Relaxed crystal structures

CaGa2O4 (P21/c), relaxed in r2SCAN:
{"group": "P2_1/c", "cell": {"a": 7.968, "b": 8.806, "c": 10.588, "beta": 94.86}, "sites": [["Ca", "4e", -0.0009, 0.2126, 0.1298], ["Ca", "4e", 0.4615, 0.236, 0.1468], ["Ga", "4e", 0.1748, 0.5539, 0.1392], ["Ga", "4e", 0.2356, 0.059, 0.3698], ["Ga", "4e", 0.2898, 0.6096, 0.6177], ["Ga", "4e", 0.3011, 0.0952, 0.8907], ["O", "4e", 0.029, 0.5285, 0.8249], ["O", "4e", 0.1362, 0.7426, 0.0702], ["O", "4e", 0.2085, 0.0703, 0.044], ["O", "4e", 0.2316, 0.2454, 0.2856], ["O", "4e", 0.2753, 0.0848, 0.5411], ["O", "4e", 0.2752, 0.587, 0.303], ["O", "4e", 0.3723, 0.5632, 0.7819], ["O", "4e", 0.4871, 0.6639, 0.5525]]}

MgIn2O4 (Imma), relaxed in r2SCAN:
{"group": "Imma", "cell": {"a": 6.241, "b": 6.357, "c": 8.846}, "sites": [["Mg", "4c", 0.25, 0.25, 0.25], ["In", "4a", 0, 0, 0], ["In", "4e", 0, 0.25, 0.6308], ["O", "8h", 0, 0.0241, 0.2428], ["O", "8i", 0.2358, 0.25, 0.0119]]}

MgIn2O4 (P4122), relaxed in r2SCAN:
{"group": "P4_122", "cell": {"a": 6.278, "c": 8.881}, "sites": [["In", "4a", 0, 0.2625, 0], ["Mg", "4b", 0.5, 0.2629, 0], ["In", "4c", 0.2514, 0.2514, 0.375], ["O", "8d", -0.0248, 0.2553, 0.2446], ["O", "8d", 0.5137, 0.2566, 0.2356]]}

CaIn2O4 (P4122), relaxed in r2SCAN:
{"group": "P4_122", "cell": {"a": 6.523, "c": 9.199}, "sites": [["In", "4a", 0, 0.2539, 0], ["Ca", "4b", 0.5, 0.2517, 0], ["In", "4c", 0.2437, 0.2437, 0.375], ["O", "8d", -0.0126, 0.2355, 0.2369], ["O", "8d", 0.5116, 0.2366, 0.2531]]}
